Relaxed structures: amorphous SiO2/HfO2 with an oxide layer of 50% Ac and 50% Pm

Each slab has the added oxide between SiO2 below and HfO2 above. Learned potentials melted, quenched and relaxed it. DFT then relaxed only its middle, for up to 12 steps.

A slab (Ac4Hf24O108Pm4Si24), relaxed in r2SCAN:
164
Lattice="10.5 0 0 0 10.5 0 0 0 29" pbc="T T F"
O 5.556 5.339 5.088
O 2.915 6.08 5.115
O 3.831 10.454 5.128
O 4.749 7.971 5.209
O 6.627 9.704 5.232
O 1.243 9.675 5.363
O 7.293 3.114 5.641
Si 4.431 6.442 5.594
O 9.223 9.119 5.631
O 1.045 4.351 5.749
O 0.517 7.113 5.747
Si 5.069 9.499 5.668
Si 2.395 0.167 5.926
O 1.891 1.73 5.981
Si 1.555 5.878 6.005
O 9.864 2.401 6.052
Si 6.113 4.17 6.087
Si 0.204 8.68 6.139
Si 7.862 9.688 6.309
Si 0.844 2.901 6.485
Si 8.362 2.306 6.618
O 4.822 3.277 6.559
O 8.015 0.734 6.797
O 4.457 6.346 7.208
O 5.171 9.845 7.267
O 6.718 4.893 7.426
O 2.683 10.059 7.413
O 7.599 8.615 7.524
O 1.917 5.953 7.586
O 0.293 8.938 7.746
Si 4.509 2.993 8.139
O 8.348 3.036 8.089
O 0.941 3.118 8.099
Si 4.021 10.445 8.248
O 3.85 1.557 8.338
Si 3.371 5.82 8.271
Si 7.117 3.914 8.669
O 3.652 4.265 8.688
O 1.073 0.66 9.033
O 5.837 3.046 9.043
Si 7.382 8.099 9.017
Si 0.27 9.757 9.139
O 6.375 6.816 9.334
Si 0.762 2.199 9.441
O 9.213 10.174 9.356
O 3.384 6.566 9.741
O 4.545 10.137 9.734
O 8.632 7.306 9.801
O 7.083 1.084 9.96
O 7.748 4.64 9.953
O 9.748 2.149 10.077
O 6.876 9.129 10.151
Si 8.691 0.911 10.31
Si 7.53 6.166 10.321
O 1.904 2.722 10.434
O 0.839 8.956 10.407
Si 5.979 10.466 10.487
Si 3.169 6.377 11.352
O 8.77 0.446 11.833
O 3.09 4.804 11.817
O 1.743 6.999 11.819
Si 2.185 3.359 11.906
O 7.353 6.356 11.917
Si 0.964 8.46 11.966
O 5.727 10.456 12.035
O 4.303 7.155 12.255
Pm 7.941 8.791 12.409
O 0.781 3.636 12.601
O 10.062 7.993 12.613
O 3.27 2.442 12.711
O 7.411 3.811 12.848
O 1.717 9.461 12.949
Si 7.265 5.318 13.289
Ac 3.801 0.205 13.641
O 5.71 5.674 13.815
Si 4.911 7.13 13.806
Ac 8.578 1.923 13.914
Ac 0.284 5.64 13.87
O 5.999 8.329 14.032
O 8.498 9.841 14.217
O 8.298 5.932 14.336
Pm 4.227 3.8 14.376
O 6.031 0.633 14.65
O 3.794 7.114 14.944
O 0.502 1.187 15.093
O 9.857 3.766 15.222
O 2.206 4.163 15.181
O 3.943 1.85 15.433
O 0.972 7.291 15.427
Pm 0.108 9.389 15.356
O 6.426 3.348 15.528
Hf 6.987 9.571 15.547
Hf 0.935 2.842 16.026
O 7.984 0.817 16.251
O 8.344 8.354 16.338
Hf 5.72 1.732 16.414
Hf 2.506 7.318 16.682
O 2.179 9.272 16.749
Ac 8.2 4.674 16.881
O 5.697 10.148 17.199
O 1.523 5.508 17.433
O 9.862 2.778 17.622
O 4.632 3.06 17.744
O 4.181 6.136 17.673
O 10.049 9.881 17.656
O 1.897 2.678 17.906
O 9.523 6.471 17.935
Hf 8.818 1.024 18.073
O 7.153 2.235 18.188
Hf 3.08 4.403 18.2
Hf 8.699 8.27 18.281
O 6.808 7.753 18.661
O 1.983 7.611 18.765
O 6.749 4.865 18.869
Pm 1.314 9.677 19.094
O 7.781 10.101 19.086
Hf 0.575 6.24 19.245
Hf 5.457 6.408 19.243
Hf 5.805 9.797 19.23
Hf 0.489 3.046 19.381
Hf 5.81 3.067 19.357
O 4.939 1.081 19.769
O 10.126 1.205 19.759
O 1.859 4.575 19.764
O 9.794 4.569 19.804
O 10.082 8.126 19.827
O 4.594 8.252 19.824
O 4.438 4.609 19.854
O 0.629 2.877 21.468
O 5.879 2.877 21.466
O 0.631 6.377 21.47
O 5.88 6.378 21.467
O 0.633 9.872 21.472
O 5.881 9.875 21.468
O 3.353 2.885 21.661
O 8.602 2.876 21.66
O 3.351 6.387 21.663
O 8.603 6.38 21.664
O 3.353 9.882 21.663
O 8.605 9.876 21.663
Hf 4.468 1.133 21.949
Hf 4.468 4.635 21.949
Hf 9.719 1.127 21.95
Hf 9.718 4.628 21.95
Hf 4.47 8.134 21.952
Hf 9.722 8.128 21.955
Hf 1.882 2.883 23.052
Hf 7.13 2.876 23.05
Hf 1.882 6.383 23.055
Hf 7.133 6.377 23.052
Hf 1.885 9.881 23.056
Hf 7.134 9.876 23.052
O 0.587 1.133 23.425
O 5.835 1.131 23.424
O 0.586 4.633 23.425
O 5.836 4.631 23.424
O 0.591 8.128 23.431
O 5.841 8.129 23.426
O 3.029 1.134 23.474
O 8.278 1.127 23.474
O 3.029 4.635 23.476
O 8.278 4.625 23.473
O 3.034 8.135 23.482
O 8.283 8.129 23.48

A slab (Ac4Hf24O108Pm4Si24), relaxed in r2SCAN:
164
Lattice="10.5 0 0 0 10.5 0 0 0 29" pbc="T T F"
O 7.792 6.409 5.027
O 9.318 0.576 5.141
O 5.131 6.697 5.136
O 4.4 3.028 5.218
O 6.5 4.325 5.18
O 0.735 9.336 5.165
O 9.634 3.344 5.311
O 1.735 3.892 5.403
O 2.828 7.731 5.425
O 7.236 1.981 5.466
O 10.344 5.91 5.519
Si 6.416 5.857 5.602
Si 8.843 1.992 5.801
Si 5.953 2.95 5.782
O 9.013 8.357 5.781
Si 0.259 4.372 5.922
Si 9.833 9.723 5.877
Si 9.035 6.769 5.983
Si 2.049 9.017 6.022
Si 3.193 3.701 6.131
O 2.794 10.474 6.13
Si 3.943 6.858 6.238
O 3.531 5.275 6.612
O 6.294 5.914 7.231
O 3.059 2.506 7.253
O 9.304 1.963 7.37
O 5.747 2.725 7.371
Si 2.815 0.906 7.482
O 0.318 4.396 7.549
O 4.352 7.884 7.474
O 1.593 8.544 7.505
O 9.842 10.011 7.477
O 8.743 6.346 7.555
Si 10.226 0.905 8.204
O 1.346 0.961 8.173
Si 7.461 5.685 8.333
O 3.918 0.04 8.368
O 7.516 4.09 8.65
Si 4.31 8.966 8.715
Si 6.092 3.198 8.87
Si 0.852 4.906 8.997
O 1.05 6.502 9.002
Si 1.596 8.019 9.035
O 4.918 4.157 9.481
O 2.263 4.348 9.526
O 3.115 8.232 9.622
O 5.645 8.981 9.6
O 9.743 0.863 9.707
O 6.986 6.438 9.665
O 6.394 1.962 9.766
O 10.193 4.351 10.041
O 0.63 8.847 10.034
Si 3.579 3.927 10.387
Ac 7.454 0.114 10.491
O 3.347 2.352 10.641
O 9.22 7.136 10.572
Si 8.929 3.87 10.877
Si 7.796 6.57 11.066
Si 10.233 8.199 11.256
O 8.726 2.45 11.435
O 3.874 10.337 11.396
O 8.065 5.017 11.545
O 3.705 4.77 11.784
Pm 4.938 8.493 11.823
O 9.304 9.404 11.833
Si 3.808 1.354 11.87
Ac 0.314 0.998 12.016
O 7.052 7.469 12.131
O 0.661 7.474 12.316
O 5.168 1.951 12.504
O 6.423 10.051 12.83
O 2.548 1.421 12.896
O 3.735 7.059 13.149
Si 4.061 5.461 13.245
O 0.208 3.056 13.466
O 5.63 5.213 13.599
O 0.394 9.748 13.915
O 8.491 0.978 13.951
Hf 6.346 1.309 13.987
Pm 1.618 7.645 14.267
Ac 8.199 8.896 14.255
O 7.302 3.289 14.385
O 3.134 4.928 14.472
Hf 9.353 2.639 14.745
Pm 2.497 2.688 14.799
Si 6.666 4.774 14.796
O 7.826 5.862 15.091
O 4.745 1.799 15.228
O 0.026 6.693 15.395
Si 0.523 10.3 15.437
O 0.498 1.421 15.574
O 6.517 10.432 15.594
O 1.913 9.546 15.88
O 9.667 9.736 16.148
O 5.805 4.621 16.173
O 9.459 3.81 16.327
Hf 9.327 5.793 16.648
O 2.038 3.6 16.746
Hf 5.518 0.993 16.961
Pm 3.547 5.109 17.005
O 7.186 2.168 17.496
O 8.396 7.646 17.486
O 3.747 7.766 17.509
O 4.597 2.934 17.759
O 3.604 0.484 17.891
O 0.865 7.899 17.876
Hf 2.428 9.331 17.901
Hf 6.395 4.008 18.082
Hf 9.752 9.192 18.11
O 0.805 0.006 18.277
O 10.492 5.348 18.324
Ac 0.538 2.661 18.379
O 7.901 5.27 18.392
O 5.274 5.583 18.683
O 5.803 0.556 19.004
O 2.658 5.743 19.127
O 8.568 10.35 19.084
Hf 7.678 7.014 19.293
Hf 4.172 1.86 19.42
Hf 0.926 6.64 19.408
Hf 4.206 7.108 19.376
Hf 7.623 1.457 19.482
O 9.116 2.79 19.815
O 9.479 7.846 19.84
O 6.01 8.008 19.823
O 2.521 8.339 19.845
O 2.492 2.774 19.867
O 5.988 2.987 19.898
O 0.683 1.634 21.53
O 4.18 1.635 21.53
O 7.681 1.636 21.531
O 0.683 6.886 21.522
O 4.184 6.887 21.521
O 7.685 6.887 21.523
O 0.683 4.161 21.72
O 4.18 4.161 21.717
O 7.682 4.163 21.719
O 0.683 9.413 21.719
O 4.188 9.414 21.718
O 7.686 9.415 21.716
Hf 2.431 3.044 22.012
Hf 5.93 3.047 22.009
Hf 9.431 3.046 22.011
Hf 2.435 8.298 22.002
Hf 5.936 8.298 22.003
Hf 9.433 8.297 22.005
Hf 0.683 0.381 23.113
Hf 4.185 0.381 23.112
Hf 7.685 0.382 23.113
Hf 0.684 5.634 23.107
Hf 4.182 5.634 23.105
Hf 7.683 5.634 23.107
O 2.431 1.674 23.488
O 5.928 1.679 23.485
O 9.435 1.677 23.485
O 2.433 4.484 23.537
O 5.931 4.489 23.531
O 9.432 4.486 23.534
O 2.432 6.927 23.474
O 5.933 6.929 23.477
O 9.436 6.927 23.479
O 2.436 9.732 23.532
O 5.938 9.735 23.534
O 9.431 9.733 23.537

A slab (Ac4Hf24O108Pm4Si24), relaxed in r2SCAN:
164
Lattice="10.5 0 0 0 10.5 0 0 0 30" pbc="T T F"
O 3.676 7.601 5.418
O 5.307 5.463 5.633
O 3.082 10.198 5.552
O 2.122 2.226 5.715
O 2.661 4.949 5.708
O 0.123 4.007 5.91
O 5.762 9.239 5.925
Si 3.829 6.07 6.015
O 0.396 0.261 6.143
Si 4.127 9.036 6.097
O 7.866 4.524 6.167
O 7.292 7.121 6.158
O 8.358 9.813 6.222
Si 1.979 0.696 6.29
O 8.884 2.026 6.268
Si 1.704 3.715 6.271
Si 6.698 5.622 6.514
Si 9.169 3.607 6.592
Si 7.172 8.71 6.591
Si 9.377 0.523 6.72
O 3.804 6.419 7.598
O 4.008 9.13 7.714
O 2.336 0.606 7.885
O 1.901 3.538 7.874
O 6.119 5.39 8.066
O 9.402 3.874 8.177
O 7.287 8.563 8.225
O 9.405 0.626 8.347
O 8.967 6.445 8.461
Si 3.455 10.267 8.709
Si 4.685 5.792 8.789
Si 9.754 5.168 9.082
O 0.86 5.498 9.134
Si 8.414 7.812 9.135
O 4.608 0.813 9.232
Si 2.029 4.31 9.276
O 3.628 4.774 9.488
O 9.6 8.795 9.454
Si 9.842 10.371 9.721
O 5.029 6.938 9.9
O 3.032 9.274 9.877
O 0.809 10.236 10.351
O 7.516 7.62 10.514
O 9.193 5.071 10.588
O 1.696 3.622 10.662
Si 5.167 0.542 10.779
O 8.951 0.618 10.825
Si 5.944 7.814 10.913
Si 1.804 9.017 10.882
O 6.519 1.379 11.098
O 5.556 9.435 11.053
O 1.431 7.515 11.211
Si 7.999 1.54 11.71
O 4.094 1.207 11.822
O 8.406 3.061 11.909
Si 8.895 4.603 12.114
O 2.445 9.659 12.235
Ac 1.874 5.278 12.293
O 5.691 7.148 12.397
O 7.641 5.409 12.787
O 10.199 4.799 13.015
O 0.237 0.434 13.162
O 8.113 0.908 13.239
Si 3.818 1.912 13.28
O 3.138 3.348 13.483
Si 1.687 10.277 13.458
Si 6.517 6.287 13.556
Si 9.452 0.511 14.136
O 2.697 0.901 14.09
O 5.196 1.754 14.121
O 7.084 7.491 14.522
O 1.441 9.084 14.504
O 5.622 5.427 14.606
Ac 6.306 10.022 14.675
O 8.959 9.683 14.861
O 9.853 1.668 15.253
O 2.798 6.705 15.902
Pm 5.604 3.041 16.007
Pm 8.931 7.678 16.069
O 7.042 1.176 16.172
Hf 2.228 8.658 16.193
O 4.264 9.026 16.161
Ac 1.931 2.239 16.294
Pm 5.518 7.003 16.455
O 1.074 4.669 16.721
O 7.177 8.904 16.814
O 4.115 1.593 16.899
Hf 8.745 1.828 16.906
O 3.774 4.511 16.875
Si 2.456 5.481 16.858
O 0.463 8.142 16.998
O 7.554 6.139 17.056
O 7.693 3.477 17.181
O 1.779 10.446 17.181
O 10.154 2.786 18.147
O 9.225 0.18 18.152
Pm 4.067 10.25 18.259
O 2.349 5.864 18.477
Hf 7.327 4.928 18.58
O 5.472 5.972 18.589
Hf 0.477 9.457 18.624
O 5.623 3.414 18.748
O 2.397 8.541 18.684
Hf 7.514 9.447 18.729
O 2.374 3.198 18.832
O 9.167 8.175 18.771
O 5.654 8.582 18.782
Hf 0.591 4.481 18.923
O 9.275 5.303 19.041
Hf 3.998 4.62 19.109
O 6.88 0.813 19.385
O 1.065 0.683 19.745
O 4.045 1.069 20.101
Ac 9.284 1.663 20.282
Hf 5.766 2.202 20.338
O 0.67 6.14 20.331
O 7.373 6.251 20.307
Hf 2.322 7.414 20.337
Hf 9.291 6.971 20.402
Hf 5.624 7.358 20.358
Hf 2.323 2.005 20.471
O 3.922 6.166 20.485
O 0.478 8.666 20.635
O 7.459 3.314 20.71
O 0.593 3.36 20.726
O 7.496 8.772 20.721
O 4.033 3.484 20.808
O 3.984 8.667 20.823
O 2.258 0.001 22.361
O 5.759 0.004 22.356
O 9.249 0.003 22.358
O 2.26 5.252 22.366
O 5.763 5.255 22.367
O 9.252 5.253 22.369
O 2.263 2.724 22.554
O 5.76 2.726 22.56
O 9.258 2.727 22.557
O 2.262 7.973 22.557
O 5.764 7.973 22.56
O 9.261 7.973 22.557
Hf 0.511 3.84 22.846
Hf 4.012 3.84 22.848
Hf 0.51 9.088 22.843
Hf 4.014 9.087 22.841
Hf 7.511 9.089 22.841
Hf 7.509 3.843 22.851
Hf 5.759 1.249 23.944
Hf 2.261 1.251 23.944
Hf 9.257 1.252 23.943
Hf 2.262 6.503 23.949
Hf 5.763 6.502 23.954
Hf 9.26 6.504 23.953
O 0.512 5.206 24.321
O 4.011 5.206 24.323
O 7.508 5.206 24.331
O 0.503 10.456 24.314
O 4.013 10.453 24.314
O 7.506 10.456 24.315
O 0.512 2.396 24.366
O 4.008 2.396 24.373
O 7.509 2.398 24.373
O 0.511 7.649 24.372
O 4.012 7.648 24.371
O 7.514 7.651 24.376

A slab (Ac4Hf24O108Pm4Si24), relaxed in r2SCAN:
164
Lattice="10.5 0 0 0 10.5 0 0 0 30" pbc="T T F"
O 2.317 4.683 5.46
O 10.159 4.002 5.622
O 4.77 3.497 5.653
O 4.715 6.122 5.731
O 7.372 3.883 6.012
Si 3.841 4.795 6.052
O 1.594 2.268 6.234
Si 1.159 3.825 6.248
O 6.919 7.622 6.264
O 6.469 1.469 6.485
Si 6.066 3.047 6.536
O 2.811 0.039 6.606
Si 8.874 3.632 6.574
O 8.157 9.908 6.607
Si 5.41 7.195 6.74
O 4.389 8.449 6.808
O 8.982 2.022 6.867
O 9.612 7.793 7.021
Si 8.081 8.376 7.148
Si 7.846 0.887 7.163
Si 2.26 1.358 7.382
Si 3.17 9.232 7.499
O 3.602 4.779 7.651
O 1.856 8.238 7.666
O 1.033 4.197 7.835
O 8.996 4.578 7.896
O 5.712 3.369 8.108
Si 0.318 7.854 8.141
O 3.384 2.216 8.195
O 5.585 6.609 8.255
O 1.217 0.791 8.485
Si 4.162 3.597 8.594
O 7.768 0.681 8.748
Si 10.361 4.846 8.749
O 7.567 8.204 8.707
O 0.245 6.421 8.915
O 3.718 9.927 8.876
O 10.392 9.069 9.118
Si 6.77 6.949 9.37
Si 0.392 0.03 9.673
O 7.556 5.582 9.686
O 7.802 2.987 10.029
O 9.846 1.208 10.082
Si 8.264 1.455 10.068
O 3.914 3.853 10.151
O 9.941 4.417 10.243
Si 4.128 9.892 10.418
Si 8.324 4.43 10.517
O 5.75 10.165 10.489
O 6.57 7.511 10.899
O 3.561 0.763 11.101
O 3.751 8.581 11.194
O 0.827 10.053 11.205
O 7.753 0.935 11.532
O 1.713 2.837 11.622
Si 3.022 3.76 11.556
O 9.118 8.443 11.553
Si 6.441 0.065 11.858
Si 7.633 8.002 12.03
O 8.062 4.635 12.082
O 2.884 5.217 12.147
Si 0.008 9.028 12.253
Si 3.93 1.288 12.578
O 4.09 2.921 12.603
Pm 3.195 7.271 12.847
O 0.917 7.835 12.801
O 6.972 9.318 12.753
O 5.492 0.828 12.937
O 7.686 6.958 13.232
Pm 0.748 1.613 13.313
Si 8.27 5.458 13.472
O 10.116 10 13.518
O 2.907 0.682 13.651
O 9.72 5.548 14.102
O 9.303 2.383 14.179
O 7.369 4.742 14.6
O 4.306 6.19 14.583
Ac 7.972 0.45 14.75
Ac 5.131 3.964 14.815
O 2.73 8.188 14.97
Ac 0.397 7.45 15.318
O 1.072 1.481 15.816
Pm 3.018 10.32 15.794
O 3.78 2.135 15.886
O 6.636 2.12 15.889
Pm 9.102 3.901 15.862
Hf 4.034 7.092 16.344
O 0.334 5.306 16.446
O 7.894 9.223 16.393
O 4.937 8.909 16.465
O 1.156 9.401 16.814
O 5.235 5.384 16.88
O 8.94 1.61 16.964
O 2.224 6.93 17.333
Si 3.58 2.403 17.43
Hf 0.333 1.667 17.562
Hf 6.917 2.026 17.826
Hf 6.645 8.806 17.759
O 2.318 3.391 17.857
O 7.55 3.938 17.961
O 4.962 2.937 18.131
O 3.172 0.977 18.214
O 7.614 6.992 18.225
O 10.256 3.556 18.284
Hf 1.056 5.361 18.27
O 5.963 0.18 18.405
O 5.054 7.289 18.427
O 10.377 7.121 18.504
Hf 6.35 5.478 18.552
Hf 1.119 8.76 18.64
O 0.042 0.05 18.734
O 2.909 8.961 19.539
O 8.042 9.096 19.546
O 8.098 1.79 19.606
O 2.66 5.843 19.585
Hf 4.463 0.042 19.73
Hf 8.909 7.23 19.892
Hf 9.204 3.635 20.018
Ac 3.384 3.601 20.146
O 8.09 5.371 20.096
Hf 3.997 7.225 20.085
Hf 9.186 0.177 20.21
O 0.182 5.113 20.327
O 5.234 5.423 20.347
O 4.966 1.745 20.538
O 10.462 1.93 20.54
O 10.429 8.792 20.491
O 5.303 8.877 20.503
O 1.821 0.101 22.081
O 7.072 0.094 22.089
O 1.819 3.603 22.085
O 7.07 3.6 22.088
O 1.815 7.11 22.083
O 7.066 7.099 22.087
O 4.546 0.101 22.282
O 9.795 0.102 22.276
O 4.546 3.601 22.282
O 9.794 3.603 22.277
O 4.541 7.101 22.279
O 9.79 7.104 22.276
Hf 0.411 1.852 22.566
Hf 5.661 1.85 22.575
Hf 0.408 5.355 22.567
Hf 5.658 5.353 22.573
Hf 0.41 8.853 22.565
Hf 5.66 8.851 22.572
Hf 3.074 0.1 23.666
Hf 8.329 0.098 23.668
Hf 3.074 3.6 23.669
Hf 8.326 3.6 23.67
Hf 3.071 7.103 23.667
Hf 8.324 7.101 23.669
O 1.782 1.854 24.038
O 7.035 1.853 24.044
O 1.779 5.357 24.038
O 7.032 5.353 24.043
O 1.781 8.857 24.039
O 7.032 8.85 24.045
O 9.475 1.85 24.09
O 4.223 1.85 24.095
O 4.22 5.352 24.095
O 9.473 5.352 24.092
O 4.222 8.849 24.095
O 9.475 8.851 24.092

A slab (Ac4Hf24O108Pm4Si24), relaxed in r2SCAN:
164
Lattice="10.5 0 0 0 10.5 0 0 0 30" pbc="T T F"
O 1.498 8.148 5.304
O 4.139 8.991 5.434
O 9.318 9.075 5.406
O 3.448 6.298 5.724
O 6.758 9.815 5.673
Si 2.994 7.885 5.907
Si 0.307 8.926 6.095
O 0.81 10.486 6.198
Si 8.231 9.89 6.332
Si 5.265 9.789 6.36
O 5.073 0.924 6.534
O 8.931 0.849 6.724
O 4.364 3.748 6.765
O 0.397 2.699 6.976
Si 3.603 5.219 6.985
Si 0.012 1.104 7.087
Si 4.455 2.186 7.371
O 2.082 4.79 7.415
O 2.825 8.132 7.515
O 10.45 8.149 7.514
O 2.952 1.601 7.57
O 5.263 8.869 7.737
O 8.076 9.159 7.765
Si 1.056 3.74 8.085
O 4.382 6.175 8.092
O 8.307 6.559 8.184
Si 9.045 8.014 8.343
Si 4.171 7.804 8.373
O 0.596 0.721 8.585
O 5.297 2.321 8.77
Si 2.056 1.378 8.903
O 6.665 4.502 8.885
O 10.365 4.466 8.892
O 1.811 2.925 9.303
Si 7.514 5.816 9.381
Si 6.19 3.203 9.774
O 2.882 0.459 9.937
O 9.234 8.186 9.946
O 4.142 8.071 9.952
O 7.5 2.427 10.311
O 6.883 7.051 10.271
O 8.501 5.14 10.446
Si 9.995 4.579 10.45
O 9.937 3.088 11.123
Si 8.063 7.948 11.083
O 5.335 3.412 11.183
O 0.356 5.704 11.199
Si 3.174 0.371 11.511
Si 3.833 7.836 11.521
Si 8.412 2.702 11.633
O 2.696 6.706 11.588
O 7.594 9.438 11.565
O 4.65 0.934 11.941
O 2.15 4.093 11.892
O 3.158 9.318 12.038
O 2.08 1.327 12.242
Si 1.647 5.617 12.154
O 8.473 1.268 12.439
O 8.498 7.168 12.404
Si 5.064 2.442 12.48
O 4.999 7.561 12.59
O 8.088 3.828 12.73
Si 2.22 2.827 12.898
Si 8.238 10.175 12.882
O 3.785 2.949 13.359
O 9.707 9.742 13.365
O 6.143 2.356 13.653
O 1.317 5.969 13.693
Pm 7.088 6.11 13.762
O 7.186 10.006 14.139
O 1.284 3.028 14.152
Pm 0.306 8.085 14.4
Ac 4.716 9.185 14.437
Ac 9.325 2.534 14.597
O 8.777 7.221 15.085
O 7.78 4.66 15.395
O 2.628 8.26 15.399
Hf 5.597 2.973 15.522
O 4.684 4.674 15.522
O 6.097 7.554 15.533
Pm 2.194 4.734 15.655
O 4.134 1.688 16.021
O 7.453 1.861 16.097
O 10.427 4.067 16.228
Pm 7.707 9.096 16.242
Hf 9.315 5.731 16.301
O 9.944 9.332 16.329
O 0.156 1.505 16.435
O 0.725 6.677 16.399
O 5.132 10.006 16.976
O 2.494 10.316 17.13
Si 3.917 0.62 17.221
Hf 2.284 7.768 17.274
O 3.058 5.976 17.471
Hf 0.522 10.415 17.549
O 6.052 3.297 17.571
Si 7.319 2.264 17.67
O 2.184 3.402 17.732
Ac 5.718 5.889 17.662
Hf 0.249 2.903 17.92
O 8.351 5.972 17.9
O 8.566 3.082 18.371
O 7.164 0.853 18.456
O 0.888 8.597 18.609
O 7.19 8.61 18.699
O 4.154 1.04 18.783
O 4.04 8.282 18.821
O 0.016 1.146 19.026
O 0.296 4.647 19.026
Hf 5.573 9.801 19.112
Hf 2.44 4.731 19.311
Hf 8.86 4.946 19.729
O 4.269 5.614 19.713
O 7.048 5.94 19.98
O 1.922 6.494 20.228
O 9.514 6.667 20.503
Hf 7.66 7.705 20.482
Hf 0.582 8.016 20.504
Ac 8.378 1.265 20.621
Hf 3.842 7.335 20.612
O 5.812 0.488 20.666
O 2.739 3.305 20.673
Hf 4.401 1.976 20.775
O 5.721 8.398 20.907
O 9.278 9.119 20.938
O 5.772 3.215 20.97
O 9.156 3.522 21.029
O 2.38 8.81 21.06
O 0.582 5.22 22.631
O 4.082 5.216 22.635
O 7.563 5.219 22.636
O 0.58 10.471 22.637
O 4.065 10.463 22.631
O 7.585 10.465 22.636
O 0.576 2.697 22.834
O 4.074 2.687 22.818
O 7.57 2.693 22.824
O 0.58 7.943 22.824
O 4.078 7.939 22.826
O 7.582 7.943 22.834
Hf 2.328 3.81 23.115
Hf 5.82 3.812 23.119
Hf 9.323 3.808 23.117
Hf 2.329 9.06 23.117
Hf 5.828 9.054 23.115
Hf 9.332 9.062 23.123
Hf 0.576 1.224 24.22
Hf 4.072 1.223 24.212
Hf 7.573 1.226 24.215
Hf 0.58 6.476 24.214
Hf 4.077 6.472 24.218
Hf 7.577 6.472 24.22
O 2.33 2.374 24.643
O 5.82 2.373 24.643
O 9.319 2.373 24.642
O 2.33 5.183 24.586
O 5.823 5.18 24.597
O 9.325 5.183 24.583
O 2.327 7.625 24.644
O 5.827 7.622 24.646
O 9.332 7.622 24.646
O 2.324 10.432 24.592
O 5.823 10.432 24.579
O 9.33 10.434 24.594

A slab (Ac4Hf24O108Pm4Si24), relaxed in r2SCAN:
164
Lattice="10.5 0 0 0 10.5 0 0 0 30" pbc="T T F"
O 9.98 6.447 5.445
O 8.835 9.25 5.466
O 1.002 4.284 5.791
O 8.344 1.584 5.872
Si 9.176 7.733 6.084
O 4.013 0.08 6.247
O 3.7 4.014 6.209
O 8.813 4.104 6.187
O 5.351 8.254 6.239
O 2.123 1.965 6.312
Si 10.143 5.045 6.286
O 7.734 7.048 6.276
Si 8.335 0.041 6.395
O 6.27 3.27 6.457
Si 2.203 3.553 6.617
Si 7.845 2.907 6.708
O 1.362 9.98 6.671
O 6.756 10.362 6.734
O 5.545 5.747 6.827
Si 2.582 0.539 6.899
Si 5.262 9.753 6.863
Si 5.084 4.227 7.025
Si 6.294 7.138 6.957
O 10.095 8.07 7.38
O 9.394 0.018 7.65
Si 0.196 9.522 7.736
O 10.331 5.324 7.888
O 1.98 3.914 8.205
O 7.871 2.614 8.323
O 4.989 9.603 8.45
O 2.798 0.661 8.498
O 6.611 7.559 8.504
O 4.756 4.007 8.595
Si 0.583 4.335 8.935
O 10.26 2.956 9.107
O 0.914 9.46 9.184
Si 5.59 8.437 9.363
Si 8.771 2.654 9.678
O 4.381 7.452 9.744
Si 2.082 10.433 9.764
O 2.908 2.757 10.149
Si 4.165 3.745 10.078
O 0.751 5.166 10.311
O 8.857 1.272 10.537
O 6.456 9.088 10.536
O 3.584 5.142 10.655
O 3.158 9.613 10.652
O 1.323 0.902 10.801
O 8.206 3.754 10.761
Si 4.355 6.488 11.036
O 5.171 3.089 11.226
Si 1.989 2.253 11.383
O 5.789 6.22 11.628
O 0.892 3.276 11.883
Si 0.715 5.082 11.989
Si 8.739 1.02 12.143
O 3.517 7.387 12.15
Si 3.45 9.027 12.119
Si 6.524 9.391 12.104
O 7.323 0.251 12.321
O 0.702 6.81 12.269
Si 8.421 3.934 12.388
O 3.149 1.827 12.49
O 9.654 4.95 12.598
Pm 9.666 8.301 12.558
O 4.967 9.549 12.601
Si 4.606 2.569 12.676
O 9.857 0.102 12.853
O 7.335 8.22 12.869
O 8.685 2.416 12.974
O 1.949 5.017 13.174
O 2.49 9.469 13.299
O 7.254 4.454 13.387
O 5.485 1.647 13.628
O 4.256 3.877 13.654
Pm 6.165 6.41 13.775
Si 2.709 4.06 14.276
Ac 1.996 7.213 14.6
O 10.246 8.512 14.685
O 1.859 2.8 14.817
Pm 4.099 10.447 14.823
O 4.562 7.989 14.937
Pm 10.41 0.375 15.255
Ac 6.5 3.07 15.452
O 2.913 5.087 15.512
O 7.547 7.429 15.624
O 2.033 10.071 15.931
O 0.136 6.093 15.962
O 8.222 1.383 16.102
O 4.676 1.647 16.22
O 5.914 5.56 16.291
Hf 9.383 7.56 16.365
Hf 5.669 7.71 16.56
O 6.03 9.703 16.669
Ac 1.147 3.965 16.904
O 9.401 9.569 16.927
Hf 7.64 0.036 17.423
O 0.533 1.34 17.519
O 4.152 6.944 17.797
Hf 1.78 10.136 17.922
Hf 4.547 1.632 18.145
O 5.746 3.451 18.051
O 1.782 8.207 18.245
O 2.972 2.876 18.281
Hf 5.644 5.444 18.355
O 9.621 7.243 18.389
O 6.626 7.327 18.412
O 9.789 3.467 18.465
O 3.558 10.489 18.572
O 6.526 1.216 18.689
O 1.746 5.215 19.266
O 8.059 9.681 19.337
Hf 10.207 1.783 19.415
Hf 2.918 7.009 19.441
O 7.206 4.836 19.591
O 0.378 10.315 19.551
O 4.235 5.228 19.796
Hf 9.973 8.582 19.84
Hf 6.635 2.962 19.933
Ac 9.673 5.268 19.993
Hf 2.925 3.725 20.055
Hf 6.625 8.42 20.053
O 4.681 2.45 20.415
O 4.693 7.768 20.45
O 8.409 2.198 20.481
O 1.194 2.519 20.468
O 1.026 7.428 20.568
O 8.27 7.45 20.626
O 2.956 3.609 22.17
O 6.46 3.614 22.172
O 9.957 3.61 22.167
O 2.971 8.863 22.177
O 6.466 8.864 22.182
O 9.962 8.86 22.179
O 2.962 1.087 22.367
O 6.462 1.09 22.374
O 9.962 1.086 22.361
O 2.962 6.339 22.365
O 6.462 6.34 22.372
O 9.962 6.339 22.365
Hf 1.211 2.204 22.651
Hf 4.711 2.205 22.658
Hf 8.213 2.205 22.655
Hf 1.213 7.455 22.66
Hf 4.713 7.456 22.664
Hf 8.213 7.459 22.665
Hf 9.96 4.869 23.75
Hf 2.958 4.869 23.751
Hf 6.46 4.87 23.756
Hf 2.963 10.121 23.759
Hf 6.464 10.122 23.763
Hf 9.964 10.123 23.757
O 1.209 3.58 24.12
O 4.709 3.579 24.125
O 8.211 3.581 24.124
O 1.216 8.83 24.129
O 4.714 8.832 24.134
O 8.214 8.832 24.137
O 1.21 0.773 24.183
O 4.71 0.772 24.188
O 8.217 0.773 24.184
O 1.211 6.019 24.181
O 4.708 6.019 24.187
O 8.213 6.02 24.185
